Relaxed crystal structures

Hf2Ni3P3 (Pnma), relaxed in r2SCAN:
{"group": "Pnma", "cell": {"a": 12.212, "b": 3.591, "c": 9.953}, "sites": [["Hf", "4c", 0.0042, 0.25, 0.1644], ["Hf", "4c", 0.2901, 0.25, 0.0737], ["Ni", "4c", 0.018, 0.25, 0.5958], ["Ni", "4c", 0.283, 0.25, 0.3659], ["Ni", "4c", 0.3349, 0.25, 0.7755], ["P", "4c", 0.1015, 0.25, 0.3973], ["P", "4c", 0.1453, 0.25, 0.762], ["P", "4c", 0.3729, 0.25, 0.555]]}

Hf2Ni3As3 (Pnma), relaxed in r2SCAN:
{"group": "Pnma", "cell": {"a": 12.621, "b": 3.715, "c": 10.311}, "sites": [["Hf", "4c", 0.0051, 0.25, 0.1694], ["Hf", "4c", 0.2893, 0.25, 0.0718], ["Ni", "4c", 0.0154, 0.25, 0.5966], ["Ni", "4c", 0.2838, 0.25, 0.3628], ["Ni", "4c", 0.3346, 0.25, 0.7767], ["As", "4c", 0.1029, 0.25, 0.4001], ["As", "4c", 0.144, 0.25, 0.7593], ["As", "4c", 0.3755, 0.25, 0.5539]]}

Hf2Pd3P3 (Pnma), relaxed in r2SCAN:
{"group": "Pnma", "cell": {"a": 12.903, "b": 3.667, "c": 10.956}, "sites": [["Hf", "4c", -0.0027, 0.25, 0.1781], ["Hf", "4c", 0.2727, 0.25, 0.1029], ["Pd", "4c", 0.0287, 0.25, 0.5954], ["Pd", "4c", 0.2831, 0.25, 0.4033], ["Pd", "4c", 0.3375, 0.25, 0.7737], ["P", "4c", 0.1004, 0.25, 0.399], ["P", "4c", 0.1461, 0.25, 0.761], ["P", "4c", 0.3926, 0.25, 0.5669]]}

Zr2Pd3P3 (Pnma), relaxed in r2SCAN:
{"group": "Pnma", "cell": {"a": 13.082, "b": 3.72, "c": 10.733}, "sites": [["Zr", "4c", 0.0028, 0.25, 0.1698], ["Zr", "4c", 0.28, 0.25, 0.0906], ["Pd", "4c", 0.0246, 0.25, 0.5948], ["Pd", "4c", 0.2865, 0.25, 0.3829], ["Pd", "4c", 0.3377, 0.25, 0.7726], ["P", "4c", 0.1044, 0.25, 0.3994], ["P", "4c", 0.1424, 0.25, 0.7597], ["P", "4c", 0.3839, 0.25, 0.5611]]}

Ti2Ni3P3 (Pnma), relaxed in r2SCAN:
{"group": "Pnma", "cell": {"a": 11.934, "b": 3.485, "c": 9.782}, "sites": [["Ti", "4c", 0.0055, 0.25, 0.1663], ["Ti", "4c", 0.2845, 0.25, 0.0786], ["Ni", "4c", 0.0185, 0.25, 0.5948], ["Ni", "4c", 0.2871, 0.25, 0.3696], ["Ni", "4c", 0.3334, 0.25, 0.7732], ["P", "4c", 0.1042, 0.25, 0.397], ["P", "4c", 0.1428, 0.25, 0.7594], ["P", "4c", 0.3788, 0.25, 0.5564]]}

Hf2Pd3P3 (Pnma), relaxed in PBEsol:
{"group": "Pnma", "cell": {"a": 12.919, "b": 3.639, "c": 10.724}, "sites": [["Hf", "4c", -0.0004, 0.25, 0.1719], ["Hf", "4c", 0.2772, 0.25, 0.0972], ["Pd", "4c", 0.027, 0.25, 0.5961], ["Pd", "4c", 0.2834, 0.25, 0.3911], ["Pd", "4c", 0.3388, 0.25, 0.7701], ["P", "4c", 0.102, 0.25, 0.3993], ["P", "4c", 0.1439, 0.25, 0.7626], ["P", "4c", 0.3891, 0.25, 0.5607]]}
